Relaxed structures from a DFT study of interstitial H near the interface of Al2O3 on GaN(0001)

They can include metastable forms and reference structures, such as a clean host or a free molecule. Learned potentials proposed many of the starting structures, and made any amorphous part.

A periodic cell (Al52Ga75H5N75O79, net moment 1 μB), relaxed in r2SCAN:
286
Lattice="11.4785 0 0 -0.4415 11.47 0 -0.3313 -0.3754 23.6772" pbc="T T T"
N 7.849 5.491 0.027
N 0.787 10.082 0.032
N 8.728 2.454 0.107
N 2.518 4.002 0.067
N 10.942 4.781 0.125
N 6.53 0.166 0.224
N 0.327 1.684 0.183
N 4.739 6.257 0.176
N 1.674 7.056 0.247
N 6.953 8.547 0.15
N 3.896 9.356 0.189
N 10.033 7.83 0.295
N 9.146 10.886 0.287
Ga 5.151 1.478 0.667
Ga 2.148 2.191 0.697
Ga 7.342 3.734 0.673
Ga 2.537 10.622 0.744
Ga 10.464 3.002 0.77
Ga 4.303 4.458 0.751
Ga 1.216 5.237 0.801
Ga 9.562 5.999 0.805
Ga 6.548 6.744 0.777
Ga 3.469 7.566 0.824
Ga 0.333 8.351 0.834
Ga 5.66 9.823 0.828
Ga 10.96 11.334 0.798
Ga 8.288 0.729 0.851
Ga 8.673 9.081 0.89
N 5.176 1.437 2.653
N 2.103 2.196 2.664
N 10.491 2.966 2.716
N 7.383 3.723 2.667
N 4.298 4.481 2.708
N 1.219 5.255 2.738
N 9.6 6.008 2.75
N 6.522 6.779 2.73
N 2.532 10.616 2.703
N 10.946 11.368 2.736
N 8.278 0.688 2.773
N 3.428 7.554 2.755
N 0.344 8.323 2.765
N 8.713 9.085 2.807
N 5.64 9.848 2.76
Ga 3.423 0.931 3.336
Ga 5.631 3.207 3.332
Ga 6.498 0.18 3.363
Ga 0.344 1.692 3.354
Ga 8.715 2.48 3.368
Ga 2.54 3.968 3.358
Ga 10.931 4.742 3.383
Ga 7.829 5.489 3.363
Ga 4.755 6.263 3.356
Ga 1.663 7.035 3.39
Ga 10.048 7.795 3.388
Ga 6.948 8.559 3.404
Ga 3.86 9.35 3.369
Ga 0.787 10.105 3.398
Ga 9.17 10.879 3.393
N 6.51 0.173 5.312
N 3.416 0.925 5.298
N 0.337 1.685 5.311
N 8.728 2.463 5.323
N 5.635 3.212 5.293
N 2.533 3.972 5.316
N 10.932 4.739 5.336
N 7.837 5.502 5.315
N 4.753 6.274 5.31
N 1.655 7.029 5.336
N 10.05 7.794 5.337
N 6.96 8.572 5.344
N 3.858 9.343 5.321
N 0.774 10.094 5.341
N 9.174 10.87 5.338
Ga 5.178 1.437 5.942
Ga 4.308 4.486 5.926
Ga 3.425 7.549 5.941
Ga 5.631 9.858 5.942
Ga 11.379 -0.092 5.979
Ga 8.283 0.673 5.953
Ga 2.094 2.19 5.965
Ga 10.497 2.953 5.973
Ga 7.395 3.725 5.958
Ga 1.214 5.247 5.979
Ga 9.599 6.011 5.964
Ga 6.522 6.782 5.952
Ga 0.333 8.306 5.975
Ga 8.737 9.082 5.97
Ga 2.535 10.617 5.964
N -0.088 -0.104 7.935
N 8.291 0.661 7.907
N 5.167 1.437 7.895
N 2.086 2.187 7.932
N 10.504 2.941 7.937
N 7.397 3.725 7.916
N 4.308 4.495 7.878
N 9.591 6.006 7.917
N 6.532 6.801 7.903
N 3.421 7.55 7.894
N 0.333 8.293 7.931
N 8.757 9.082 7.924
N 5.635 9.868 7.888
N 2.523 10.611 7.923
N 1.205 5.246 7.953
Ga 6.515 0.187 8.528
Ga 8.727 2.44 8.542
Ga 5.622 3.216 8.515
Ga 2.559 3.968 8.529
Ga 4.763 6.281 8.49
Ga 6.973 8.605 8.511
Ga 3.873 9.341 8.494
Ga 3.413 0.921 8.558
Ga 0.333 1.658 8.614
Ga 10.893 4.735 8.571
Ga 7.83 5.513 8.565
Ga 1.667 7.04 8.557
Ga 10.051 7.772 8.575
Ga 0.762 10.067 8.578
Ga 9.186 10.871 8.573
N 4.779 6.299 10.43
N 3.877 9.351 10.439
N 6.504 0.233 10.469
N 3.391 0.906 10.548
N 8.728 2.442 10.488
N 5.609 3.221 10.464
N 2.592 3.964 10.496
N 7.795 5.518 10.54
N 10.053 7.738 10.536
N 6.984 8.66 10.45
N 9.22 10.881 10.529
N 0.33 1.623 10.618
N 10.861 4.734 10.552
N 1.692 7.018 10.551
N 0.772 10.001 10.556
Ga 1.21 5.203 10.985
Ga 3.485 7.574 11.047
Ga 2.531 10.57 11.033
Ga 5.165 1.463 11.137
Ga 10.464 2.922 11.134
Ga 7.378 3.701 11.062
Ga 4.359 4.539 11.074
Ga 6.508 6.872 11.077
Ga 8.772 9.105 11.081
Ga 5.639 9.929 11.056
Ga 8.282 0.657 11.18
Ga 2.096 2.208 11.164
Ga 0.321 8.212 11.227
Ga 9.522 6.008 11.274
Ga -0.513 11.269 11.302
H 8.291 0.597 12.716
O 1.077 5.023 12.821
O 6.548 7.434 12.845
O 7.282 3.313 12.888
O 3.862 7.61 12.877
O 9.075 8.979 12.921
O 5.336 10.127 12.874
O 4.883 1.654 12.996
O 1.834 2.449 13.008
O 4.746 4.724 12.951
O 2.576 10.468 13.031
O 10.391 3.003 13.091
O 9.01 6.153 13.145
O -0.224 10.732 13.129
O 0.232 7.858 13.153
H 2.672 9.513 13.226
Al 8.122 7.699 13.656
Al 5.59 3.198 13.763
Al 0.508 3.59 13.773
Al 5.292 8.519 13.802
Al 8.728 2.918 13.887
Al 4.074 6.133 13.858
Al 0.85 6.379 13.915
Al 4.207 11.178 13.938
Al 10.555 9.189 14.076
Al 1.06 11.1 14.41
Al 2.79 2.339 14.504
O 2.465 6.186 14.698
O 8.676 1.358 14.776
O -0.265 5.259 14.849
O 3.058 0.608 14.916
Al 9.35 5.767 14.914
O 6.955 8.686 14.852
O 4.252 9.569 14.942
O 4.124 3.432 14.988
O 5.055 6.936 15.061
O 9.624 7.657 15.103
O 5.588 0.534 15.177
O 8.947 4.064 15.165
O 0.7 9.538 15.235
O 9.445 10.279 15.224
O 0.433 0.74 15.32
O 6.656 2.987 15.26
O 1.355 3.098 15.329
Al 10.146 0.532 15.435
Al 7.101 1.235 15.682
O 7.517 5.992 15.688
Al 7.963 9.684 15.945
Al 6.487 7.374 16.121
Al 7.446 4.267 16.285
Al 2.509 6.531 16.431
Al 4.102 9.231 16.627
O 7.318 11.148 16.617
Al 4.671 0.877 16.672
Al 0.617 2.044 16.689
Al 4.32 3.93 16.698
Al -0.102 5.198 16.653
O 10.303 1.583 16.847
O 0.785 6.714 16.77
O 2.68 8.233 16.799
Al 0.954 8.886 16.873
O 9.761 5.873 16.963
Al 9.571 7.647 17.027
O 7.941 8.32 17.086
O 6.25 1.505 17.338
O 3.813 2.327 17.294
O 5.888 4.517 17.349
O 3.187 5.191 17.346
O 5.34 8.118 17.345
O 10.727 8.914 17.436
O 0.131 3.685 17.505
O 4.021 10.781 17.509
O 8.5 3.873 17.767
O 1.519 1.409 18.135
Al 9.503 2.498 18.084
Al 7.208 0.359 18.166
O 1.537 9.793 18.434
Al 9.044 5.405 18.707
O 8.518 1.221 18.841
Al 3.289 2.314 19.008
O 9.657 7.241 19.019
Al 5.063 7.691 19.048
Al 10.27 9.333 19.114
Al 1.555 -0.056 19.166
Al 5.873 4.642 19.185
O 8.682 10.148 19.35
O 5.928 10.782 19.292
O -0.619 11.043 19.286
Al 0.326 3.532 19.382
O 2.151 3.695 19.356
O 10.691 4.995 19.437
Al 2.916 5.338 19.37
O 4.624 6.018 19.359
O 1.641 6.645 19.416
O 3.741 8.814 19.443
Al 4.115 10.641 19.415
O 10.593 2.247 19.486
O 3.399 0.579 19.592
Al 9.911 0.541 19.716
O 4.806 3.265 19.661
O 7.512 5.218 19.697
Al 1.934 8.447 19.653
Al -0.229 6.691 19.843
O 6.492 8.076 19.933
Al 7.136 9.654 19.874
O 0.099 8.51 20.081
O 1.583 -0.308 21.116
O 6.73 2.084 21.328
O 0.532 3.667 21.297
O 3.037 5.157 21.291
O 3.974 10.615 21.341
O 9.349 0.641 21.431
O 3.381 2.282 21.515
O 5.787 4.776 21.515
O 2.03 8.628 21.471
Al 5.237 2.937 21.554
O 8.954 3.859 21.567
O 10.768 6.325 21.568
O 7.252 9.742 21.637
Al 3.147 0.449 21.684
Al 7.587 5.131 21.652
O 8.012 6.917 21.723
O 4.822 7.632 21.739
O 10.018 9.265 21.738
Al 0.47 9.582 21.773
Al 8.339 2.136 21.905
Al 2.229 3.656 21.86
Al 10.594 4.525 21.933
Al 6.621 8.06 21.9
Al 4.467 5.894 22.003
Al 3.654 8.989 22.018
Al 9.611 7.532 22.154
Al 8.763 10.481 22.152
H -0.031 1.286 22.839
H 6.234 -0.242 22.88
H 1.344 6.709 22.904
N 3.081 0.507 23.641
N 5.248 2.86 23.629

A periodic cell (Al52Ga75H5N75O79, net moment 1 μB), relaxed in r2SCAN:
286
Lattice="11.4785 0 0 -0.4415 11.47 0 -0.3313 -0.3754 23.6772" pbc="T T T"
N 7.859 5.497 0.031
N 0.794 10.085 0.033
N 8.737 2.458 0.107
N 2.523 4.004 0.058
N 10.951 4.784 0.131
N 6.961 8.555 0.148
N 6.537 0.171 0.225
N 0.333 1.687 0.184
N 4.749 6.264 0.17
N 1.682 7.059 0.246
N 3.903 9.361 0.189
N 10.043 7.833 0.289
N 9.156 10.893 0.281
Ga 5.157 1.482 0.668
Ga 2.156 2.195 0.694
Ga 7.35 3.739 0.676
Ga 4.308 4.463 0.743
Ga 2.543 10.626 0.745
Ga 10.472 3.004 0.773
Ga 1.227 5.239 0.799
Ga 9.571 6.005 0.807
Ga 6.556 6.75 0.775
Ga 3.478 7.569 0.822
Ga 0.342 8.354 0.833
Ga 5.668 9.828 0.828
Ga 10.967 11.336 0.799
Ga 8.296 0.732 0.85
Ga 8.682 9.086 0.886
N 5.183 1.439 2.655
N 2.109 2.198 2.663
N 10.497 2.967 2.719
N 7.392 3.726 2.67
N 4.305 4.484 2.704
N 1.226 5.258 2.738
N 6.53 6.784 2.73
N 2.538 10.618 2.706
N 10.952 11.37 2.738
N 8.283 0.689 2.774
N 9.607 6.012 2.752
N 3.435 7.557 2.755
N 0.351 8.325 2.765
N 8.72 9.088 2.806
N 5.647 9.851 2.76
Ga 3.43 0.933 3.336
Ga 5.637 3.21 3.33
Ga 6.504 0.182 3.367
Ga 0.352 1.694 3.355
Ga 8.721 2.481 3.371
Ga 2.548 3.97 3.356
Ga 10.939 4.745 3.382
Ga 7.836 5.494 3.364
Ga 4.761 6.265 3.355
Ga 1.67 7.038 3.392
Ga 10.055 7.799 3.391
Ga 6.953 8.564 3.407
Ga 3.869 9.352 3.37
Ga 0.793 10.106 3.4
Ga 9.175 10.881 3.397
N 6.514 0.171 5.317
N 3.423 0.926 5.297
N 0.343 1.684 5.313
N 8.732 2.46 5.328
N 5.641 3.214 5.293
N 2.54 3.971 5.315
N 10.937 4.739 5.335
N 7.844 5.505 5.316
N 4.759 6.277 5.31
N 1.661 7.031 5.341
N 10.057 7.798 5.344
N 3.867 9.345 5.321
N 0.78 10.094 5.344
N 9.176 10.872 5.344
N 6.962 8.578 5.351
Ga 5.184 1.437 5.946
Ga 4.314 4.487 5.925
Ga 3.433 7.555 5.943
Ga 11.383 -0.094 5.979
Ga 8.281 0.671 5.965
Ga 2.102 2.188 5.966
Ga 10.502 2.953 5.972
Ga 7.4 3.727 5.957
Ga 1.221 5.244 5.975
Ga 9.606 6.011 5.964
Ga 6.527 6.785 5.954
Ga 0.341 8.308 5.984
Ga 8.739 9.083 5.974
Ga 5.632 9.861 5.963
Ga 2.545 10.617 5.962
N -0.089 -0.109 7.936
N 8.282 0.655 7.923
N 5.173 1.438 7.897
N 2.093 2.179 7.934
N 10.506 2.939 7.936
N 7.404 3.727 7.914
N 4.313 4.497 7.876
N 1.211 5.236 7.95
N 9.601 6.005 7.922
N 6.539 6.804 7.904
N 3.429 7.558 7.895
N 8.756 9.079 7.931
N 5.629 9.873 7.917
N 2.534 10.611 7.914
N 0.344 8.295 7.951
Ga 8.728 2.437 8.541
Ga 5.627 3.216 8.512
Ga 2.568 3.961 8.529
Ga 4.768 6.287 8.488
Ga 1.686 7.024 8.545
Ga 6.971 8.607 8.525
Ga 3.861 9.346 8.534
Ga 6.503 0.194 8.57
Ga 3.425 0.91 8.567
Ga 0.335 1.654 8.606
Ga 10.9 4.731 8.573
Ga 7.836 5.515 8.563
Ga 10.051 7.773 8.57
Ga 0.787 10.085 8.579
Ga 9.185 10.869 8.579
N 4.783 6.308 10.419
N 6.468 0.25 10.533
N 3.403 0.892 10.531
N 8.728 2.433 10.486
N 5.619 3.23 10.453
N 2.601 3.949 10.5
N 7.808 5.52 10.54
N 1.709 6.985 10.55
N 6.983 8.66 10.468
N 3.85 9.353 10.48
N 9.207 10.874 10.534
N 0.323 1.609 10.604
N 10.868 4.723 10.562
N 10.06 7.737 10.555
N 0.797 10.025 10.56
Ga 7.384 3.7 11.047
Ga 1.217 5.173 11
Ga 2.106 2.172 11.128
Ga 10.463 2.904 11.131
Ga 4.372 4.547 11.064
Ga 6.508 6.862 11.082
Ga 3.495 7.57 11.089
Ga 0.355 8.229 11.076
Ga 8.766 9.105 11.102
Ga 5.619 9.919 11.076
Ga 8.269 0.656 11.193
Ga 5.112 1.514 11.195
Ga 2.541 10.587 11.198
Ga 9.531 5.994 11.279
Ga -0.525 11.257 11.299
H 8.311 0.591 12.729
O 1.104 4.883 12.846
O 7.303 3.328 12.875
O 4.819 4.796 12.906
O 6.574 7.389 12.854
O 3.865 7.515 12.91
O 9.079 8.967 12.948
O 5.297 10.02 12.892
O 4.648 2.005 13.004
O 1.843 2.278 12.975
O 10.404 2.932 13.097
O -0.274 10.671 13.119
O 2.519 10.746 13.093
O 9.075 6.165 13.16
O 0.515 7.786 13.208
H 1.183 8.415 13.555
Al 0.578 3.375 13.733
Al 8.129 7.675 13.683
Al 5.62 3.339 13.759
Al 5.287 8.415 13.817
Al 8.729 2.911 13.894
Al 4.084 6.063 13.915
Al 0.917 6.178 13.988
Al 4.117 10.912 13.986
Al 10.426 9.318 14.182
Al 3.022 2.32 14.342
Al 1.12 11.121 14.316
O 8.649 1.355 14.783
O 2.491 6.125 14.776
O -0.28 5.266 14.904
Al 9.374 5.762 14.938
O 6.955 8.652 14.862
O 5.556 0.499 15.007
O 4.155 3.608 14.988
O 4.261 9.44 15
O 5.086 6.875 15.084
O 9.644 7.7 15.114
O 0.435 0.746 15.222
O 3.112 0.67 15.151
O 6.661 3.002 15.235
O 8.958 4.057 15.164
O 0.673 9.544 15.2
O 1.476 3.062 15.259
O 9.384 10.332 15.283
Al 10.152 0.582 15.413
Al 7.025 1.207 15.612
O 7.545 5.991 15.664
Al 7.905 9.681 15.975
Al 6.494 7.345 16.143
Al 7.454 4.261 16.279
Al 4.514 0.857 16.51
Al 2.491 6.525 16.501
Al 0.709 2.053 16.618
O 7.212 11.125 16.593
Al 4.325 3.963 16.72
Al -0.111 5.204 16.695
Al 4.101 9.199 16.693
O 10.364 1.623 16.804
O 0.77 6.718 16.817
O 2.654 8.234 16.82
Al 0.944 8.916 16.869
O 9.744 5.883 16.964
Al 9.574 7.659 17.048
O 7.934 8.309 17.102
O 6.144 1.489 17.224
O 3.8 2.368 17.275
O 5.907 4.545 17.358
O 3.198 5.211 17.419
O 5.339 8.078 17.37
O 10.72 8.942 17.436
O 0.215 3.684 17.477
O 4.007 10.787 17.483
O 8.508 3.871 17.759
Al 9.5 2.481 18.036
Al 7.113 0.4 18.108
O 1.526 1.406 18.113
O 1.531 9.809 18.435
Al 9.051 5.4 18.707
O 8.495 1.197 18.75
Al 3.305 2.318 18.978
O 9.671 7.247 19.016
Al 5.073 7.69 19.082
Al 10.274 9.343 19.126
Al 1.548 -0.04 19.164
Al 5.886 4.647 19.195
O 5.909 10.818 19.286
O -0.625 11.057 19.289
Al 0.333 3.509 19.355
O 2.162 3.678 19.393
O 10.72 4.999 19.388
Al 2.926 5.332 19.388
O 4.642 6.021 19.407
O 1.657 6.649 19.432
O 3.743 8.826 19.422
O 8.684 10.154 19.361
Al 4.101 10.661 19.391
O 10.563 2.251 19.453
O 3.393 0.594 19.593
Al 1.938 8.455 19.649
Al 9.877 0.536 19.681
O 4.819 3.268 19.66
O 7.527 5.221 19.702
Al -0.213 6.688 19.832
O 6.504 8.111 19.941
Al 7.122 9.703 19.876
O 0.106 8.513 20.079
O 1.584 -0.297 21.118
O 6.738 2.089 21.324
O 0.523 3.649 21.29
O 3.04 5.159 21.303
O 3.974 10.621 21.332
O 9.337 0.651 21.407
O 3.403 2.284 21.535
O 5.799 4.776 21.521
O 2.038 8.639 21.468
Al 5.242 2.938 21.555
O 8.962 3.865 21.569
O 10.765 6.314 21.552
O 7.247 9.77 21.642
Al 3.154 0.456 21.68
Al 7.596 5.138 21.657
O 8.015 6.927 21.723
O 4.828 7.645 21.733
O 10.023 9.27 21.733
Al 2.23 3.648 21.841
Al 0.478 9.591 21.772
Al 8.345 2.143 21.905
Al 10.602 4.518 21.94
Al 6.631 8.079 21.895
Al 4.477 5.9 21.994
Al 3.659 9.001 22.019
Al 9.62 7.533 22.145
Al 8.77 10.493 22.143
H -0.024 1.289 22.84
H 6.243 -0.237 22.882
H 1.354 6.711 22.903
N 3.088 0.509 23.643
N 5.259 2.863 23.634

A periodic cell (Al52Ga75H5N75O79, net moment 1 μB), relaxed in r2SCAN:
286
Lattice="11.4785 0 0 -0.4415 11.47 0 -0.3313 -0.3754 23.6772" pbc="T T T"
N 7.86 5.503 0.04
N 0.794 10.095 0.037
N 8.739 2.464 0.113
N 2.523 4.012 0.082
N 10.953 4.792 0.127
N 6.538 0.178 0.235
N 0.335 1.694 0.194
N 4.748 6.271 0.171
N 6.962 8.56 0.153
N 3.905 9.371 0.191
N 1.683 7.068 0.254
N 10.044 7.839 0.292
N 9.154 10.897 0.285
Ga 5.158 1.491 0.677
Ga 2.158 2.201 0.705
Ga 7.352 3.744 0.677
Ga 2.544 10.633 0.747
Ga 10.473 3.015 0.773
Ga 4.311 4.473 0.753
Ga 1.223 5.249 0.805
Ga 9.573 6.01 0.805
Ga 6.555 6.756 0.775
Ga 3.481 7.579 0.82
Ga 0.341 8.364 0.834
Ga 5.668 9.834 0.83
Ga 10.966 11.343 0.8
Ga 8.298 0.738 0.854
Ga 8.683 9.091 0.887
N 5.182 1.447 2.667
N 2.109 2.207 2.676
N 10.498 2.977 2.725
N 7.392 3.734 2.678
N 4.303 4.495 2.716
N 1.224 5.269 2.747
N 6.527 6.793 2.735
N 2.537 10.627 2.712
N 10.95 11.379 2.743
N 8.284 0.697 2.78
N 9.608 6.02 2.755
N 3.434 7.568 2.758
N 0.35 8.336 2.769
N 8.719 9.096 2.81
N 5.645 9.86 2.766
Ga 3.429 0.941 3.346
Ga 5.636 3.22 3.336
Ga 6.503 0.19 3.372
Ga 0.35 1.702 3.361
Ga 8.721 2.489 3.375
Ga 2.545 3.981 3.363
Ga 10.937 4.755 3.389
Ga 7.836 5.503 3.365
Ga 4.759 6.278 3.361
Ga 1.669 7.049 3.396
Ga 10.054 7.808 3.392
Ga 6.952 8.573 3.41
Ga 3.866 9.362 3.376
Ga 0.792 10.117 3.405
Ga 9.174 10.889 3.402
N 6.51 0.183 5.322
N 3.418 0.937 5.307
N 0.341 1.694 5.319
N 8.731 2.47 5.332
N 5.637 3.225 5.298
N 2.534 3.985 5.323
N 10.935 4.751 5.343
N 7.84 5.517 5.317
N 4.753 6.292 5.315
N 1.657 7.044 5.344
N 10.055 7.809 5.343
N 3.861 9.358 5.328
N 0.778 10.107 5.348
N 6.958 8.59 5.353
N 9.176 10.883 5.35
Ga 4.311 4.5 5.929
Ga 11.383 -0.084 5.993
Ga 8.279 0.681 5.971
Ga 5.18 1.449 5.955
Ga 2.098 2.201 5.976
Ga 10.5 2.963 5.978
Ga 7.398 3.738 5.961
Ga 1.218 5.262 5.989
Ga 9.602 6.025 5.969
Ga 6.523 6.796 5.957
Ga 3.426 7.568 5.954
Ga 0.337 8.321 5.99
Ga 8.738 9.092 5.979
Ga 5.627 9.873 5.969
Ga 2.538 10.63 5.979
N -0.086 -0.099 7.947
N 8.277 0.666 7.926
N 5.166 1.451 7.904
N 2.088 2.198 7.938
N 10.506 2.95 7.938
N 7.402 3.737 7.912
N 4.309 4.511 7.873
N 9.595 6.02 7.919
N 6.532 6.814 7.901
N 3.418 7.573 7.902
N 0.336 8.311 7.943
N 8.755 9.089 7.929
N 5.622 9.886 7.918
N 2.524 10.627 7.928
N 1.207 5.26 7.962
Ga 8.727 2.449 8.546
Ga 5.623 3.232 8.52
Ga 2.567 3.98 8.536
Ga 4.759 6.301 8.495
Ga 6.967 8.617 8.525
Ga 3.854 9.361 8.548
Ga 6.496 0.207 8.579
Ga 3.416 0.929 8.586
Ga 0.335 1.666 8.62
Ga 10.891 4.746 8.573
Ga 7.831 5.527 8.566
Ga 1.669 7.059 8.577
Ga 10.055 7.787 8.589
Ga 0.779 10.082 8.614
Ga 9.183 10.877 8.583
N 4.769 6.324 10.413
N 6.46 0.262 10.539
N 3.386 0.923 10.546
N 8.732 2.446 10.483
N 5.616 3.25 10.45
N 2.593 3.978 10.496
N 10.859 4.739 10.549
N 7.802 5.528 10.531
N 10.057 7.751 10.543
N 6.976 8.666 10.455
N 3.842 9.371 10.487
N 9.204 10.884 10.528
N 0.327 1.63 10.612
N 1.686 7.031 10.563
N 0.79 10.018 10.578
Ga 1.204 5.218 10.976
Ga 10.467 2.924 11.14
Ga 7.385 3.712 11.057
Ga 4.379 4.572 11.102
Ga 6.497 6.864 11.087
Ga 3.48 7.583 11.106
Ga 8.76 9.108 11.099
Ga 5.619 9.921 11.077
Ga 8.269 0.667 11.191
Ga 5.106 1.539 11.207
Ga 2.099 2.213 11.169
Ga 2.527 10.605 11.207
Ga 9.524 6.019 11.278
Ga 0.326 8.237 11.255
Ga -0.523 11.269 11.297
H 8.329 0.593 12.723
H 2.809 5.04 12.737
O 1.031 5.032 12.828
O 6.596 7.404 12.839
O 7.342 3.299 12.873
O 5.024 4.86 12.893
O 3.894 7.504 12.9
O 9.077 8.97 12.928
O 5.323 9.989 12.891
O 4.66 2.069 12.989
O 1.828 2.456 13.001
O 10.412 2.987 13.084
O 9.038 6.132 13.14
O -0.248 10.716 13.094
O 2.558 10.829 13.088
O 0.218 7.862 13.164
Al 8.147 7.678 13.671
Al 5.66 3.364 13.752
Al 0.53 3.552 13.801
Al 5.292 8.367 13.817
Al 8.759 2.888 13.889
Al 4.035 6.021 13.909
Al 0.824 6.394 13.957
Al 4.153 10.868 13.965
Al 10.572 9.211 14.071
Al 1.139 11.146 14.3
Al 2.973 2.404 14.388
O 8.67 1.331 14.766
O -0.284 5.237 14.849
O 2.411 6.234 14.768
O 4.127 3.733 14.949
Al 9.343 5.737 14.92
O 6.966 8.621 14.863
O 5.555 0.483 14.976
O 4.254 9.413 14.995
O 5.075 6.849 15.068
O 9.651 7.63 15.107
O 0.438 0.791 15.169
O 3.089 0.758 15.178
O 6.644 2.983 15.243
O 8.972 4.018 15.179
O 0.72 9.633 15.233
O 9.45 10.252 15.225
O 1.438 3.132 15.318
Al 10.168 0.507 15.38
Al 7.037 1.173 15.588
O 7.533 5.946 15.652
Al 7.965 9.64 15.945
Al 6.494 7.316 16.128
Al 7.462 4.229 16.293
Al 4.513 0.857 16.48
Al 2.42 6.523 16.509
Al 0.68 2.006 16.605
Al -0.149 5.106 16.65
O 7.257 11.093 16.559
Al 4.337 4.012 16.699
Al 4.078 9.171 16.685
O 10.364 1.477 16.831
O 0.736 6.561 16.899
O 2.595 8.238 16.866
Al 0.974 9.099 16.891
O 9.727 5.836 16.966
Al 9.622 7.623 17.029
O 7.971 8.278 17.091
O 6.154 1.439 17.199
O 3.833 2.402 17.238
O 5.919 4.548 17.365
O 3.217 5.241 17.417
O 5.334 8.062 17.359
O 10.761 8.925 17.437
O 0.051 3.587 17.491
O 3.984 10.777 17.459
O 8.51 3.827 17.773
Al 9.564 2.463 18.016
Al 7.151 0.37 18.076
O 1.547 1.41 18.103
O 1.556 9.869 18.475
O 8.504 1.193 18.745
Al 9.059 5.371 18.699
Al 3.291 2.328 18.924
O 9.698 7.235 19.007
Al 5.074 7.687 19.072
Al 10.274 9.325 19.119
Al 1.541 -0.005 19.202
Al 5.887 4.645 19.194
O 2.142 3.687 19.349
O 5.912 10.806 19.257
O -0.624 11.045 19.303
Al 0.319 3.49 19.375
O 10.713 4.975 19.435
Al 2.927 5.333 19.376
O 4.647 6.021 19.426
O 3.751 8.83 19.424
O 8.686 10.138 19.366
Al 4.096 10.673 19.364
O 10.572 2.217 19.488
O 1.673 6.656 19.463
O 3.402 0.623 19.599
Al 1.945 8.461 19.65
Al 9.868 0.52 19.682
O 4.804 3.276 19.66
O 7.532 5.214 19.705
Al -0.196 6.681 19.819
O 6.501 8.104 19.944
Al 7.116 9.696 19.871
O 0.115 8.519 20.081
O 1.583 -0.267 21.136
O 6.731 2.095 21.341
O 0.537 3.637 21.307
O 3.042 5.146 21.306
O 3.979 10.635 21.329
O 9.326 0.644 21.413
Al 5.234 2.946 21.547
O 5.802 4.777 21.532
O 2.041 8.663 21.471
O 3.408 2.297 21.567
O 8.963 3.865 21.58
O 10.781 6.324 21.557
O 7.241 9.768 21.641
Al 3.166 0.472 21.681
Al 7.599 5.137 21.65
O 8.02 6.927 21.729
O 4.828 7.651 21.745
O 10.026 9.273 21.743
Al 0.478 9.603 21.766
Al 8.344 2.143 21.903
Al 2.235 3.651 21.868
Al 10.608 4.526 21.923
Al 6.631 8.077 21.893
Al 4.476 5.903 21.986
Al 3.665 9.015 22.014
Al 9.628 7.534 22.143
Al 8.765 10.489 22.143
H -0.017 1.298 22.85
H 6.242 -0.226 22.891
H 1.349 6.718 22.91
N 3.091 0.517 23.656
N 5.26 2.871 23.653
